Relaxed structures from a DFT study of these cases:
- MoO2Cl2 adsorbed on a full inhibitor layer of thiophene (bound by thiophene → C4H3S* + ½ H2; 3.9 per nm²) on bare TiN(100)
- the reaction MoO2Cl2 → MoO2Cl* + Cl* at a full inhibitor layer of thiophene (bound by thiophene → C4H3S* + ½ H2; 3.9 per nm²) on bare TiN(100)
- the reaction [C4H3S]* + MoO2Cl2 → Cl* + [C4H3S]MoO2Cl* at a full inhibitor layer of thiophene (bound by thiophene → C4H3S* + ½ H2; 3.9 per nm²) on bare TiN(100)
- MoO2Cl2 adsorbed on a full inhibitor layer of thiophene (bound by thiophene → C4H3S* + ½ H2; 3.9 per nm²), less one molecule per cell, on bare TiN(100)
- the reaction MoO2Cl2 → MoO2Cl* + Cl* at a full inhibitor layer of thiophene (bound by thiophene → C4H3S* + ½ H2; 3.9 per nm²), less one molecule per cell, on bare TiN(100)

They can include metastable forms and reference structures, such as a clean host or a free molecule. Learned potentials proposed many of the starting structures, and made any amorphous part.

A slab (C28Cl2H21MoN80O2S7Ti80), relaxed in r2SCAN+rVV10 with the first 80 atoms held:
221
Lattice="13.3585 0 0 0 13.3585 0 0 0 25" pbc="T T F"
N 0 0 6
N 6.679 0 6
Ti 4.676 0.668 6
Ti 11.355 0.668 6
N 2.672 1.336 6
N 9.351 1.336 6
Ti 0.668 2.004 6
Ti 7.347 2.004 6
N 5.343 2.672 6
N 12.023 2.672 6
Ti 3.34 3.34 6
Ti 10.019 3.34 6
N 1.336 4.008 6
N 8.015 4.008 6
Ti 6.011 4.676 6
Ti 12.691 4.676 6
N 4.008 5.343 6
N 10.687 5.343 6
Ti 2.004 6.011 6
Ti 8.683 6.011 6
N 0 6.679 6
N 6.679 6.679 6
Ti 4.676 7.347 6
Ti 11.355 7.347 6
N 2.672 8.015 6
N 9.351 8.015 6
Ti 0.668 8.683 6
Ti 7.347 8.683 6
N 5.343 9.351 6
N 12.023 9.351 6
Ti 3.34 10.019 6
Ti 10.019 10.019 6
N 1.336 10.687 6
N 8.015 10.687 6
Ti 6.011 11.355 6
Ti 12.691 11.355 6
N 4.008 12.023 6
N 10.687 12.023 6
Ti 2.004 12.691 6
Ti 8.683 12.691 6
Ti 0 0 8.112
Ti 6.679 0 8.112
N 4.676 0.668 8.112
N 11.355 0.668 8.112
Ti 2.672 1.336 8.112
Ti 9.351 1.336 8.112
N 0.668 2.004 8.112
N 7.347 2.004 8.112
Ti 5.343 2.672 8.112
Ti 12.023 2.672 8.112
N 3.34 3.34 8.112
N 10.019 3.34 8.112
Ti 1.336 4.008 8.112
Ti 8.015 4.008 8.112
N 6.011 4.676 8.112
N 12.691 4.676 8.112
Ti 4.008 5.343 8.112
Ti 10.687 5.343 8.112
N 2.004 6.011 8.112
N 8.683 6.011 8.112
Ti 0 6.679 8.112
Ti 6.679 6.679 8.112
N 4.676 7.347 8.112
N 11.355 7.347 8.112
Ti 2.672 8.015 8.112
Ti 9.351 8.015 8.112
N 0.668 8.683 8.112
N 7.347 8.683 8.112
Ti 5.343 9.351 8.112
Ti 12.023 9.351 8.112
N 3.34 10.019 8.112
N 10.019 10.019 8.112
Ti 1.336 10.687 8.112
Ti 8.015 10.687 8.112
N 6.011 11.355 8.112
N 12.691 11.355 8.112
Ti 4.008 12.023 8.112
Ti 10.687 12.023 8.112
N 2.004 12.691 8.112
N 8.683 12.691 8.112
N 6.682 0.004 10.244
Ti 4.684 0.69 10.213
Ti 11.37 0.686 10.244
N 2.671 1.336 10.243
Ti 0.658 1.989 10.23
Ti 7.354 2.028 10.241
N 5.351 2.678 10.249
Ti 3.362 3.335 10.232
N 1.335 4 10.247
Ti 6.006 4.685 10.242
Ti 12.659 4.666 10.221
Ti 2.012 6.009 10.196
N 0 6.676 10.249
Ti 11.356 7.34 10.225
Ti 4.7 7.35 10.24
N 2.668 8.012 10.249
N 9.343 8.015 10.248
Ti 0.642 8.701 10.239
Ti 7.315 8.667 10.234
N 5.339 9.349 10.238
N 12.016 9.353 10.247
Ti 3.348 9.994 10.231
Ti 10.029 10.01 10.232
N 1.338 10.685 10.242
Ti 6.011 11.33 10.216
Ti 12.692 11.361 10.239
N 4.001 12.022 10.241
Ti 1.974 12.696 10.231
Ti 8.693 12.727 10.231
N 9.357 1.346 10.256
N 12.026 2.67 10.272
Ti 10.029 3.328 10.253
N 8.021 4.013 10.257
N 4.008 5.347 10.256
N 10.683 5.34 10.254
Ti 8.692 6.002 10.255
N 6.686 6.672 10.26
N 8.017 10.689 10.251
N 10.686 12.03 10.254
N 13.354 13.356 10.261
Ti 6.678 0.019 12.241
N 1.996 6.011 12.208
Ti 4.019 12.006 12.229
N 4.68 0.628 12.268
N 11.375 0.658 12.348
Ti 2.687 1.328 12.293
N 0.703 1.99 12.308
N 7.336 2.013 12.349
N 3.336 3.346 12.315
Ti 1.341 4.021 12.293
Ti 8.017 4.007 12.307
N 5.986 4.667 12.32
N 12.72 4.682 12.258
Ti 3.989 5.356 12.343
N 8.701 6.02 12.314
Ti 0.027 6.687 12.286
N 11.359 7.364 12.279
Ti 2.649 8.001 12.286
Ti 9.351 8.024 12.263
N 7.347 8.683 12.337
N 9.979 10.036 12.298
Ti 1.335 10.671 12.289
Ti 7.991 10.696 12.273
N 12.671 11.342 12.325
N 6.008 11.389 12.291
Ti 10.68 12.015 12.255
N 2.025 12.69 12.294
N 8.679 12.69 12.343
N 10.024 3.342 12.366
N 4.684 7.349 12.355
N 0.652 8.687 12.359
Ti 5.312 9.344 12.431
Ti 12.027 9.338 12.441
N 3.327 10.013 12.36
Ti 0.026 0.001 12.509
Ti 9.349 1.329 12.506
Ti 5.34 2.698 12.456
Ti 12.047 2.664 12.467
Ti 6.676 6.707 12.504
Ti 10.723 5.356 12.622
O 11.09 5.548 14.33
C 4.985 2.258 14.526
C 11.473 9.319 14.537
C 5.503 9.68 14.534
C 9.279 1.188 14.621
C 6.895 6.334 14.616
C 0.367 12.953 14.632
Cl 12.377 2.768 14.716
C 3.237 5.5 14.725
C 3.034 6.886 14.833
S 3.33 1.826 14.872
S 1.66 4.71 14.886
S 7.846 4.913 14.882
C 0.742 6.23 14.94
C 1.7 7.293 14.861
H 3.861 7.58 14.933
S 1.441 11.601 14.85
H 1.393 8.324 14.992
S 7.133 9.934 15.042
H 4.11 4.989 15.126
S 10.327 8.125 15.152
H 11.988 11.279 15.245
S 8.9 13.025 15.349
C 5.771 1.582 15.434
H 6.852 1.675 15.439
H 9.796 3.122 15.449
C 11.423 10.372 15.411
H 3.599 9.969 15.522
C 9.497 2.099 15.64
C 4.68 10.038 15.583
Mo 12.223 6.295 15.754
C 6.291 6.63 15.824
C 13.197 13.223 15.881
H 12.489 0.667 16.042
H 5.675 7.508 15.968
C 3.719 0.712 16.127
C 5.068 0.729 16.337
C 7.34 4.659 16.5
C 10.565 10.214 16.545
C 1.105 11.365 16.518
C 9.884 9.042 16.551
C 6.711 10.544 16.592
H 2.947 0.195 16.677
C 5.353 10.505 16.747
O 12.164 5.017 16.806
C 9.367 1.576 16.949
C 6.537 5.702 16.874
C 0.261 12.358 16.931
C 9.038 0.244 16.954
H 5.554 0.149 17.111
H 7.7 3.827 17.082
H 1.561 10.574 17.092
Cl 13.035 7.998 17.164
H 9.201 8.637 17.281
H 7.461 10.832 17.312
H 10.482 10.957 17.329
H 4.851 10.792 17.663
H 8.875 12.964 17.809
H 9.524 2.155 17.851
H 6.141 5.808 17.876
H 13.302 12.466 17.961

A slab (C28Cl2H21MoN80O2S7Ti80), relaxed in r2SCAN+rVV10 with the first 80 atoms held:
221
Lattice="13.3585 0 0 0 13.3585 0 0 0 25" pbc="T T F"
N 0 0 6
N 6.679 0 6
Ti 4.676 0.668 6
Ti 11.355 0.668 6
N 2.672 1.336 6
N 9.351 1.336 6
Ti 0.668 2.004 6
Ti 7.347 2.004 6
N 5.343 2.672 6
N 12.023 2.672 6
Ti 3.34 3.34 6
Ti 10.019 3.34 6
N 1.336 4.008 6
N 8.015 4.008 6
Ti 6.011 4.676 6
Ti 12.691 4.676 6
N 4.008 5.343 6
N 10.687 5.343 6
Ti 2.004 6.011 6
Ti 8.683 6.011 6
N 0 6.679 6
N 6.679 6.679 6
Ti 4.676 7.347 6
Ti 11.355 7.347 6
N 2.672 8.015 6
N 9.351 8.015 6
Ti 0.668 8.683 6
Ti 7.347 8.683 6
N 5.343 9.351 6
N 12.023 9.351 6
Ti 3.34 10.019 6
Ti 10.019 10.019 6
N 1.336 10.687 6
N 8.015 10.687 6
Ti 6.011 11.355 6
Ti 12.691 11.355 6
N 4.008 12.023 6
N 10.687 12.023 6
Ti 2.004 12.691 6
Ti 8.683 12.691 6
Ti 0 0 8.112
Ti 6.679 0 8.112
N 4.676 0.668 8.112
N 11.355 0.668 8.112
Ti 2.672 1.336 8.112
Ti 9.351 1.336 8.112
N 0.668 2.004 8.112
N 7.347 2.004 8.112
Ti 5.343 2.672 8.112
Ti 12.023 2.672 8.112
N 3.34 3.34 8.112
N 10.019 3.34 8.112
Ti 1.336 4.008 8.112
Ti 8.015 4.008 8.112
N 6.011 4.676 8.112
N 12.691 4.676 8.112
Ti 4.008 5.343 8.112
Ti 10.687 5.343 8.112
N 2.004 6.011 8.112
N 8.683 6.011 8.112
Ti 0 6.679 8.112
Ti 6.679 6.679 8.112
N 4.676 7.347 8.112
N 11.355 7.347 8.112
Ti 2.672 8.015 8.112
Ti 9.351 8.015 8.112
N 0.668 8.683 8.112
N 7.347 8.683 8.112
Ti 5.343 9.351 8.112
Ti 12.023 9.351 8.112
N 3.34 10.019 8.112
N 10.019 10.019 8.112
Ti 1.336 10.687 8.112
Ti 8.015 10.687 8.112
N 6.011 11.355 8.112
N 12.691 11.355 8.112
Ti 4.008 12.023 8.112
Ti 10.687 12.023 8.112
N 2.004 12.691 8.112
N 8.683 12.691 8.112
N 6.684 0.003 10.242
Ti 4.683 0.687 10.206
Ti 11.372 0.684 10.249
N 2.672 1.334 10.244
Ti 0.663 1.99 10.233
Ti 7.357 2.028 10.236
N 5.353 2.677 10.246
Ti 3.363 3.34 10.229
N 1.337 3.999 10.239
Ti 6.002 4.69 10.24
Ti 12.66 4.667 10.221
Ti 2.02 6 10.204
N 13.357 6.677 10.248
Ti 4.699 7.347 10.241
Ti 11.342 7.346 10.233
N 9.339 8.019 10.243
Ti 0.637 8.703 10.238
Ti 7.318 8.665 10.242
N 5.339 9.346 10.24
Ti 3.35 9.993 10.227
Ti 10.034 10.008 10.23
N 1.336 10.683 10.244
Ti 6.008 11.328 10.214
Ti 12.688 11.358 10.243
N 4 12.02 10.238
Ti 1.972 12.69 10.227
Ti 8.696 12.727 10.229
N 9.36 1.346 10.254
N 12.027 2.671 10.266
Ti 10.028 3.33 10.256
N 8.018 4.016 10.256
N 4.007 5.348 10.254
N 10.681 5.342 10.259
Ti 8.69 6.009 10.256
N 6.685 6.673 10.264
N 2.666 8.01 10.252
N 12.016 9.353 10.253
N 8.017 10.69 10.25
N 10.687 12.03 10.257
N 13.355 13.354 10.261
Ti 6.675 0.022 12.24
N 4.681 0.621 12.246
N 1.982 6.019 12.232
Ti 4.021 12.002 12.226
N 11.387 0.662 12.348
Ti 2.69 1.316 12.29
N 0.703 1.987 12.322
N 7.346 2.011 12.346
N 3.348 3.332 12.312
Ti 1.35 4.006 12.293
Ti 8.021 4.004 12.305
N 5.983 4.666 12.32
N 12.713 4.686 12.263
N 8.703 6.018 12.319
Ti 0.004 6.679 12.26
N 11.358 7.351 12.288
Ti 2.65 8.001 12.271
Ti 9.337 8.029 12.291
N 3.323 10.012 12.347
N 9.983 10.053 12.275
Ti 1.336 10.668 12.29
Ti 7.988 10.702 12.265
N 12.675 11.337 12.333
N 6.007 11.388 12.286
Ti 10.682 12.022 12.273
N 2.026 12.687 12.286
N 8.674 12.692 12.328
Ti 5.344 2.697 12.438
Ti 12.048 2.674 12.397
N 10.022 3.342 12.37
Ti 3.997 5.354 12.393
N 4.674 7.349 12.373
N 0.656 8.677 12.384
N 7.338 8.692 12.351
Ti 5.307 9.349 12.445
Ti 0.024 0.002 12.509
Ti 9.345 1.333 12.495
Ti 6.673 6.711 12.506
Ti 12.032 9.352 12.485
Ti 10.709 5.348 12.604
O 11.042 5.401 14.377
C 5.09 2.159 14.495
C 11.455 9.263 14.543
C 5.406 9.721 14.55
C 9.401 1.081 14.598
C 3.329 5.426 14.61
C 6.903 6.334 14.614
C 0.38 12.949 14.625
Cl 12.45 2.884 14.766
S 1.855 4.412 14.803
S 10.09 8.231 14.817
S 3.473 1.668 14.902
S 7.833 4.9 14.886
S 1.502 11.64 14.854
C 2.927 6.755 14.98
H 4.213 4.997 15.09
H 3.667 7.542 15.089
S 7.003 10.1 15.062
H 7.024 1.547 15.249
C 0.77 5.766 15.154
C 1.584 6.951 15.209
S 9.487 12.817 15.196
C 5.946 1.434 15.3
H 1.139 7.907 15.466
H 9.631 3.008 15.551
H 3.494 9.763 15.569
C 4.564 9.931 15.627
C 9.587 1.932 15.67
C 11.588 10.053 15.663
Mo 12.279 5.457 15.832
C 6.302 6.642 15.821
H 12.353 10.808 15.754
C 13.247 13.26 15.877
H 12.529 0.693 16.036
H 5.687 7.524 15.952
C 3.956 0.48 16.052
C 5.315 0.511 16.184
C 9.684 8.888 16.347
C 7.328 4.661 16.506
O 12.153 6.996 16.452
C 1.252 11.484 16.547
H 3.227 13.278 16.617
C 10.625 9.82 16.686
C 6.557 10.55 16.655
C 5.207 10.376 16.814
C 9.782 13.285 16.818
C 9.787 1.294 16.92
C 6.54 5.718 16.876
H 8.878 8.476 16.935
C 0.389 12.467 16.949
H 5.853 13.251 16.89
H 7.679 3.829 17.096
H 1.779 10.756 17.143
H 7.289 10.873 17.379
H 9.915 12.556 17.602
Cl 12.459 4.131 17.717
H 10.653 10.297 17.658
H 4.696 10.562 17.751
H 9.948 1.822 17.851
H 6.148 5.834 17.879
H 0.119 12.624 17.986

A slab (C24Cl2H18MoN80O2S6Ti80), relaxed in r2SCAN+rVV10 with the first 80 atoms held:
213
Lattice="13.3585 0 0 0 13.3585 0 0 0 25" pbc="T T F"
N 0 0 6
N 6.679 0 6
Ti 4.676 0.668 6
Ti 11.355 0.668 6
N 2.672 1.336 6
N 9.351 1.336 6
Ti 0.668 2.004 6
Ti 7.347 2.004 6
N 5.343 2.672 6
N 12.023 2.672 6
Ti 3.34 3.34 6
Ti 10.019 3.34 6
N 1.336 4.008 6
N 8.015 4.008 6
Ti 6.011 4.676 6
Ti 12.691 4.676 6
N 4.008 5.343 6
N 10.687 5.343 6
Ti 2.004 6.011 6
Ti 8.683 6.011 6
N 0 6.679 6
N 6.679 6.679 6
Ti 4.676 7.347 6
Ti 11.355 7.347 6
N 2.672 8.015 6
N 9.351 8.015 6
Ti 0.668 8.683 6
Ti 7.347 8.683 6
N 5.343 9.351 6
N 12.023 9.351 6
Ti 3.34 10.019 6
Ti 10.019 10.019 6
N 1.336 10.687 6
N 8.015 10.687 6
Ti 6.011 11.355 6
Ti 12.691 11.355 6
N 4.008 12.023 6
N 10.687 12.023 6
Ti 2.004 12.691 6
Ti 8.683 12.691 6
Ti 0 0 8.112
Ti 6.679 0 8.112
N 4.676 0.668 8.112
N 11.355 0.668 8.112
Ti 2.672 1.336 8.112
Ti 9.351 1.336 8.112
N 0.668 2.004 8.112
N 7.347 2.004 8.112
Ti 5.343 2.672 8.112
Ti 12.023 2.672 8.112
N 3.34 3.34 8.112
N 10.019 3.34 8.112
Ti 1.336 4.008 8.112
Ti 8.015 4.008 8.112
N 6.011 4.676 8.112
N 12.691 4.676 8.112
Ti 4.008 5.343 8.112
Ti 10.687 5.343 8.112
N 2.004 6.011 8.112
N 8.683 6.011 8.112
Ti 0 6.679 8.112
Ti 6.679 6.679 8.112
N 4.676 7.347 8.112
N 11.355 7.347 8.112
Ti 2.672 8.015 8.112
Ti 9.351 8.015 8.112
N 0.668 8.683 8.112
N 7.347 8.683 8.112
Ti 5.343 9.351 8.112
Ti 12.023 9.351 8.112
N 3.34 10.019 8.112
N 10.019 10.019 8.112
Ti 1.336 10.687 8.112
Ti 8.015 10.687 8.112
N 6.011 11.355 8.112
N 12.691 11.355 8.112
Ti 4.008 12.023 8.112
Ti 10.687 12.023 8.112
N 2.004 12.691 8.112
N 8.683 12.691 8.112
N 13.356 0.002 10.244
Ti 4.677 0.691 10.218
Ti 11.359 0.663 10.224
N 2.673 1.337 10.242
N 9.352 1.338 10.244
Ti 0.674 1.99 10.237
Ti 7.346 2.013 10.229
N 5.347 2.675 10.245
N 12.022 2.675 10.247
Ti 3.357 3.323 10.226
Ti 9.996 3.327 10.242
N 1.335 4.004 10.25
Ti 6.026 4.669 10.231
Ti 12.68 4.703 10.206
N 4.01 5.349 10.248
N 10.679 5.329 10.239
Ti 1.992 6.015 10.207
Ti 8.685 6.042 10.243
Ti 4.713 7.367 10.224
N 2.671 8.015 10.249
N 9.348 8.015 10.245
Ti 0.633 8.683 10.225
Ti 7.341 8.667 10.239
N 5.348 9.35 10.247
Ti 3.35 10.004 10.23
Ti 10.013 9.978 10.237
N 1.339 10.686 10.245
Ti 6.013 11.32 10.223
Ti 12.693 11.369 10.231
N 4.006 12.024 10.243
Ti 1.982 12.708 10.223
Ti 8.694 12.721 10.235
N 6.679 13.355 10.244
N 8.018 4.018 10.26
N 6.682 6.672 10.254
N 13.349 6.687 10.256
N 12.017 9.356 10.263
N 8.02 10.688 10.26
N 10.681 12.013 10.255
Ti 11.345 7.343 10.355
Ti 6.679 0.017 12.241
Ti 12.019 2.648 12.238
Ti 4.006 5.342 12.242
Ti 4.022 12.012 12.232
N 4.676 0.633 12.276
N 11.378 0.661 12.333
Ti 2.676 1.344 12.298
N 10.015 3.312 12.342
N 3.331 3.361 12.324
Ti 1.326 4.031 12.272
Ti 8.009 3.983 12.318
N 5.983 4.653 12.289
N 12.706 4.655 12.259
N 2.03 6.013 12.276
N 8.686 6.006 12.282
Ti 2.671 8.009 12.252
N 0.677 8.699 12.312
N 7.348 8.678 12.341
N 10.003 10.035 12.333
Ti 1.348 10.7 12.277
Ti 7.997 10.699 12.289
N 6.008 11.39 12.295
N 12.682 11.362 12.287
Ti 10.688 12.041 12.256
N 2.025 12.698 12.295
N 0.666 2.017 12.368
N 7.336 2.007 12.357
Ti 10.724 5.322 12.427
Ti 0.044 6.692 12.397
N 4.671 7.345 12.368
N 11.349 7.346 12.361
Ti 12.041 9.384 12.415
N 3.331 10.022 12.369
N 8.677 12.689 12.358
Ti 0.016 0.018 12.468
Ti 9.351 1.337 12.488
Ti 5.338 2.692 12.451
Ti 6.663 6.695 12.476
Ti 5.302 9.347 12.457
Ti 9.317 8.029 12.679
O 10.924 5.256 14.366
O 9.613 7.907 14.404
C 4.981 2.29 14.525
Mo 11.41 7.008 14.46
C 5.53 9.685 14.546
C 9.483 1.27 14.603
C 6.815 6.246 14.552
C 0.255 12.993 14.557
C 0.19 6.6 14.759
Cl 12.092 9.491 14.817
S 3.316 1.925 14.906
S 7.873 4.912 14.863
S 1.44 11.77 14.922
S 0.821 4.967 15.013
C 1.269 7.462 14.993
H 1.125 8.536 14.987
S 7.165 9.95 15.045
H 10.157 3.225 15.282
C 2.426 5.483 15.348
C 2.502 6.852 15.319
C 5.759 1.617 15.441
H 6.843 1.665 15.421
S 9.153 13.147 15.433
C 9.876 2.21 15.545
H 3.407 7.405 15.536
H 3.625 10.028 15.517
H 3.205 4.769 15.583
C 4.707 10.088 15.579
H 12.059 0.551 15.745
C 6.075 6.443 15.699
C 12.871 13.193 15.699
H 5.396 7.279 15.802
C 3.69 0.858 16.208
C 5.042 0.83 16.392
C 7.242 4.557 16.418
C 0.888 11.503 16.529
C 6.742 10.634 16.562
C 6.319 5.51 16.747
C 5.384 10.599 16.722
H 2.911 0.387 16.789
Cl 11.179 6.874 16.825
C 13.231 12.373 16.808
C 9.886 1.738 16.884
C 9.512 0.422 16.983
H 7.648 3.762 17.022
H 5.52 0.262 17.18
H 1.35 10.776 17.18
H 7.495 10.932 17.274
H 4.886 10.917 17.63
H 10.165 2.348 17.735
H 5.848 5.559 17.721
H 12.749 12.425 17.776
H 9.441 13.173 17.872

A slab (C24Cl2H18MoN80O2S6Ti80), relaxed in r2SCAN+rVV10 with the first 80 atoms held:
213
Lattice="13.3585 0 0 0 13.3585 0 0 0 25" pbc="T T F"
N 0 0 6
N 6.679 0 6
Ti 4.676 0.668 6
Ti 11.355 0.668 6
N 2.672 1.336 6
N 9.351 1.336 6
Ti 0.668 2.004 6
Ti 7.347 2.004 6
N 5.343 2.672 6
N 12.023 2.672 6
Ti 3.34 3.34 6
Ti 10.019 3.34 6
N 1.336 4.008 6
N 8.015 4.008 6
Ti 6.011 4.676 6
Ti 12.691 4.676 6
N 4.008 5.343 6
N 10.687 5.343 6
Ti 2.004 6.011 6
Ti 8.683 6.011 6
N 0 6.679 6
N 6.679 6.679 6
Ti 4.676 7.347 6
Ti 11.355 7.347 6
N 2.672 8.015 6
N 9.351 8.015 6
Ti 0.668 8.683 6
Ti 7.347 8.683 6
N 5.343 9.351 6
N 12.023 9.351 6
Ti 3.34 10.019 6
Ti 10.019 10.019 6
N 1.336 10.687 6
N 8.015 10.687 6
Ti 6.011 11.355 6
Ti 12.691 11.355 6
N 4.008 12.023 6
N 10.687 12.023 6
Ti 2.004 12.691 6
Ti 8.683 12.691 6
Ti 0 0 8.112
Ti 6.679 0 8.112
N 4.676 0.668 8.112
N 11.355 0.668 8.112
Ti 2.672 1.336 8.112
Ti 9.351 1.336 8.112
N 0.668 2.004 8.112
N 7.347 2.004 8.112
Ti 5.343 2.672 8.112
Ti 12.023 2.672 8.112
N 3.34 3.34 8.112
N 10.019 3.34 8.112
Ti 1.336 4.008 8.112
Ti 8.015 4.008 8.112
N 6.011 4.676 8.112
N 12.691 4.676 8.112
Ti 4.008 5.343 8.112
Ti 10.687 5.343 8.112
N 2.004 6.011 8.112
N 8.683 6.011 8.112
Ti 0 6.679 8.112
Ti 6.679 6.679 8.112
N 4.676 7.347 8.112
N 11.355 7.347 8.112
Ti 2.672 8.015 8.112
Ti 9.351 8.015 8.112
N 0.668 8.683 8.112
N 7.347 8.683 8.112
Ti 5.343 9.351 8.112
Ti 12.023 9.351 8.112
N 3.34 10.019 8.112
N 10.019 10.019 8.112
Ti 1.336 10.687 8.112
Ti 8.015 10.687 8.112
N 6.011 11.355 8.112
N 12.691 11.355 8.112
Ti 4.008 12.023 8.112
Ti 10.687 12.023 8.112
N 2.004 12.691 8.112
N 8.683 12.691 8.112
N 13.357 0.002 10.244
Ti 4.677 0.691 10.218
Ti 11.36 0.663 10.224
N 2.673 1.337 10.242
N 9.352 1.338 10.245
Ti 0.675 1.99 10.237
Ti 7.346 2.013 10.229
N 5.347 2.674 10.245
N 12.022 2.675 10.247
Ti 3.357 3.323 10.226
Ti 9.996 3.327 10.242
Ti 6.026 4.668 10.23
Ti 12.68 4.703 10.206
N 4.01 5.349 10.248
N 10.678 5.329 10.238
Ti 1.992 6.015 10.207
Ti 8.684 6.042 10.244
Ti 4.714 7.367 10.225
N 2.671 8.014 10.25
N 9.348 8.015 10.247
Ti 0.634 8.683 10.224
Ti 7.341 8.667 10.239
N 5.348 9.35 10.248
Ti 3.35 10.004 10.23
Ti 10.012 9.979 10.238
N 1.339 10.686 10.245
Ti 6.013 11.321 10.223
Ti 12.693 11.368 10.232
N 4.006 12.023 10.242
Ti 1.982 12.708 10.223
Ti 8.694 12.721 10.235
N 6.679 13.355 10.244
N 1.335 4.004 10.25
N 8.018 4.018 10.26
N 6.682 6.671 10.254
N 13.349 6.687 10.255
N 12.017 9.356 10.263
N 8.02 10.688 10.26
N 10.681 12.013 10.256
Ti 11.345 7.343 10.356
Ti 6.678 0.017 12.241
Ti 12.02 2.649 12.239
Ti 4.006 5.342 12.243
Ti 4.022 12.011 12.232
N 4.676 0.633 12.276
N 11.378 0.661 12.333
Ti 2.677 1.344 12.298
N 10.015 3.312 12.342
N 3.331 3.361 12.324
Ti 1.326 4.03 12.272
Ti 8.008 3.983 12.319
N 5.983 4.653 12.29
N 12.707 4.655 12.259
N 2.03 6.013 12.276
N 8.686 6.006 12.283
Ti 2.672 8.009 12.253
N 0.676 8.699 12.311
N 7.348 8.677 12.341
N 10.003 10.035 12.333
Ti 1.347 10.699 12.276
Ti 7.997 10.701 12.29
N 6.007 11.39 12.295
N 12.683 11.362 12.287
Ti 10.688 12.04 12.256
N 2.026 12.698 12.294
N 0.666 2.017 12.368
N 7.335 2.006 12.357
Ti 10.723 5.321 12.424
Ti 0.045 6.691 12.395
N 4.671 7.344 12.368
N 11.35 7.345 12.361
Ti 12.042 9.384 12.415
N 3.331 10.022 12.369
N 8.677 12.689 12.358
Ti 0.015 0.018 12.468
Ti 9.352 1.337 12.488
Ti 5.337 2.691 12.451
Ti 6.662 6.693 12.477
Ti 5.303 9.346 12.457
Ti 9.314 8.032 12.679
O 10.927 5.258 14.366
O 9.613 7.907 14.404
C 4.982 2.289 14.525
Mo 11.41 7.009 14.46
C 5.533 9.686 14.545
C 9.488 1.269 14.603
C 6.817 6.244 14.553
C 0.259 12.995 14.557
C 0.191 6.601 14.757
Cl 12.091 9.493 14.816
S 3.316 1.928 14.906
S 7.877 4.912 14.863
S 1.442 11.77 14.92
S 0.823 4.968 15.012
C 1.269 7.464 14.995
H 1.126 8.538 14.988
S 7.168 9.954 15.042
H 10.159 3.224 15.283
C 2.501 6.854 15.324
C 5.759 1.616 15.443
H 6.843 1.662 15.423
C 2.426 5.484 15.352
S 9.166 13.142 15.429
C 9.882 2.207 15.545
H 3.404 7.408 15.545
H 3.629 10.034 15.514
H 3.204 4.771 15.592
C 4.71 10.095 15.576
H 12.071 0.561 15.749
C 6.076 6.439 15.699
C 12.88 13.199 15.701
H 5.393 7.273 15.801
C 3.688 0.865 16.212
C 5.04 0.836 16.397
C 7.246 4.555 16.417
C 0.895 11.507 16.529
C 6.745 10.649 16.554
C 6.321 5.506 16.746
C 5.387 10.615 16.715
H 2.909 0.397 16.794
Cl 11.183 6.874 16.823
C 13.242 12.381 16.811
C 9.898 1.732 16.883
C 9.53 0.414 16.98
H 7.653 3.76 17.021
H 5.516 0.27 17.188
H 1.358 10.781 17.18
H 7.499 10.953 17.264
H 4.89 10.94 17.621
H 10.178 2.339 17.734
H 5.849 5.552 17.72
H 12.764 12.437 17.781
H 9.464 13.161 17.868
